Relaxed structures: NbPt12Zn3

In NbPt12Zn3, one Pt atom in 24 (site 1 of 5) was replaced by Al, Ag or Au. All runs used one cell of 32 atoms, in which the atoms and the lattice relaxed.

NbPt12Zn3 (P4/mmm), relaxed in r2SCAN:
{"group": "P4/mmm", "cell": {"a": 3.924, "c": 15.577}, "sites": [["Nb", "1a", 0, 0, 0], ["Pt", "1c", 0.5, 0.5, 0], ["Pt", "1d", 0.5, 0.5, 0.5], ["Pt", "2h", 0.5, 0.5, 0.2511], ["Pt", "4i", 0, 0.5, 0.1254], ["Pt", "4i", 0, 0.5, 0.3763], ["Zn", "1b", 0, 0, 0.5], ["Zn", "2g", 0, 0, 0.256]]}

NbPt12Zn3 (P4/mmm), relaxed in PBEsol:
{"group": "P4/mmm", "cell": {"a": 3.901, "c": 15.502}, "sites": [["Nb", "1a", 0, 0, 0], ["Pt", "1c", 0.5, 0.5, 0], ["Pt", "1d", 0.5, 0.5, 0.5], ["Pt", "2h", 0.5, 0.5, 0.2512], ["Pt", "4i", 0, 0.5, 0.1254], ["Pt", "4i", 0, 0.5, 0.3763], ["Zn", "1b", 0, 0, 0.5], ["Zn", "2g", 0, 0, 0.2558]]}

Al substituting for Pt (site 1 of 5) in NbPt12Zn3 (P4/mmm), 1 in 24, relaxed in r2SCAN:
{"group": "I4/mmm", "cell": {"a": 5.575, "c": 30.894}, "sites": [["Al", "2a", 0, 0, 0], ["Nb", "4c", 0, 0.5, 0], ["Pt", "2b", 0, 0, 0.5], ["Pt", "4e", 0, 0, 0.1252], ["Pt", "4e", 0, 0, 0.25], ["Pt", "4e", 0, 0, 0.375], ["Pt", "16m", 0.2477, 0.2477, 0.0612], ["Pt", "16m", 0.2499, 0.2499, 0.3118], ["Zn", "4d", 0, 0.5, 0.25], ["Zn", "8g", 0, 0.5, 0.1285]]}

Al substituting for Pt (site 1 of 5) in NbPt12Zn3 (P4/mmm), 1 in 24, relaxed in PBEsol:
{"group": "I4/mmm", "cell": {"a": 5.539, "c": 30.787}, "sites": [["Al", "2a", 0, 0, 0], ["Nb", "4c", 0, 0.5, 0], ["Pt", "2b", 0, 0, 0.5], ["Pt", "4e", 0, 0, 0.1253], ["Pt", "4e", 0, 0, 0.25], ["Pt", "4e", 0, 0, 0.375], ["Pt", "16m", 0.248, 0.248, 0.0615], ["Pt", "16m", 0.25, 0.25, 0.3118], ["Zn", "4d", 0, 0.5, 0.25], ["Zn", "8g", 0, 0.5, 0.1283]]}

Ag substituting for Pt (site 1 of 5) in NbPt12Zn3 (P4/mmm), 1 in 24, relaxed in r2SCAN:
{"group": "I4/mmm", "cell": {"a": 5.563, "c": 31.092}, "sites": [["Ag", "2a", 0, 0, 0], ["Nb", "4c", 0, 0.5, 0], ["Pt", "2b", 0, 0, 0.5], ["Pt", "4e", 0, 0, 0.1255], ["Pt", "4e", 0, 0, 0.2501], ["Pt", "4e", 0, 0, 0.3738], ["Pt", "16m", 0.2497, 0.2497, 0.4373], ["Pt", "16m", 0.2497, 0.2497, 0.1884], ["Zn", "4d", 0, 0.5, 0.25], ["Zn", "8g", 0, 0.5, 0.1284]]}

Ag substituting for Pt (site 1 of 5) in NbPt12Zn3 (P4/mmm), 1 in 24, relaxed in PBEsol:
{"group": "I4/mmm", "cell": {"a": 5.529, "c": 30.963}, "sites": [["Ag", "2a", 0, 0, 0], ["Nb", "4c", 0, 0.5, 0], ["Pt", "2b", 0, 0, 0.5], ["Pt", "4e", 0, 0, 0.1255], ["Pt", "4e", 0, 0, 0.2501], ["Pt", "4e", 0, 0, 0.3739], ["Pt", "16m", 0.2497, 0.2497, 0.4372], ["Pt", "16m", 0.2498, 0.2498, 0.1883], ["Zn", "4d", 0, 0.5, 0.25], ["Zn", "8g", 0, 0.5, 0.1282]]}

Au substituting for Pt (site 1 of 5) in NbPt12Zn3 (P4/mmm), 1 in 24, relaxed in r2SCAN:
{"group": "I4/mmm", "cell": {"a": 5.566, "c": 31.107}, "sites": [["Au", "2a", 0, 0, 0], ["Nb", "4c", 0, 0.5, 0], ["Pt", "2b", 0, 0, 0.5], ["Pt", "4e", 0, 0, 0.1257], ["Pt", "4e", 0, 0, 0.25], ["Pt", "4e", 0, 0, 0.374], ["Pt", "16m", 0.2492, 0.2492, 0.437], ["Pt", "16m", 0.2499, 0.2499, 0.1884], ["Zn", "4d", 0, 0.5, 0.25], ["Zn", "8g", 0, 0.5, 0.1285]]}

Au substituting for Pt (site 1 of 5) in NbPt12Zn3 (P4/mmm), 1 in 24, relaxed in PBEsol:
{"group": "I4/mmm", "cell": {"a": 5.532, "c": 30.97}, "sites": [["Au", "2a", 0, 0, 0], ["Nb", "4c", 0, 0.5, 0], ["Pt", "2b", 0, 0, 0.5], ["Pt", "4e", 0, 0, 0.1257], ["Pt", "4e", 0, 0, 0.25], ["Pt", "4e", 0, 0, 0.374], ["Pt", "16m", 0.2493, 0.2493, 0.437], ["Pt", "16m", 0.2499, 0.2499, 0.1883], ["Zn", "4d", 0, 0.5, 0.25], ["Zn", "8g", 0, 0.5, 0.1283]]}
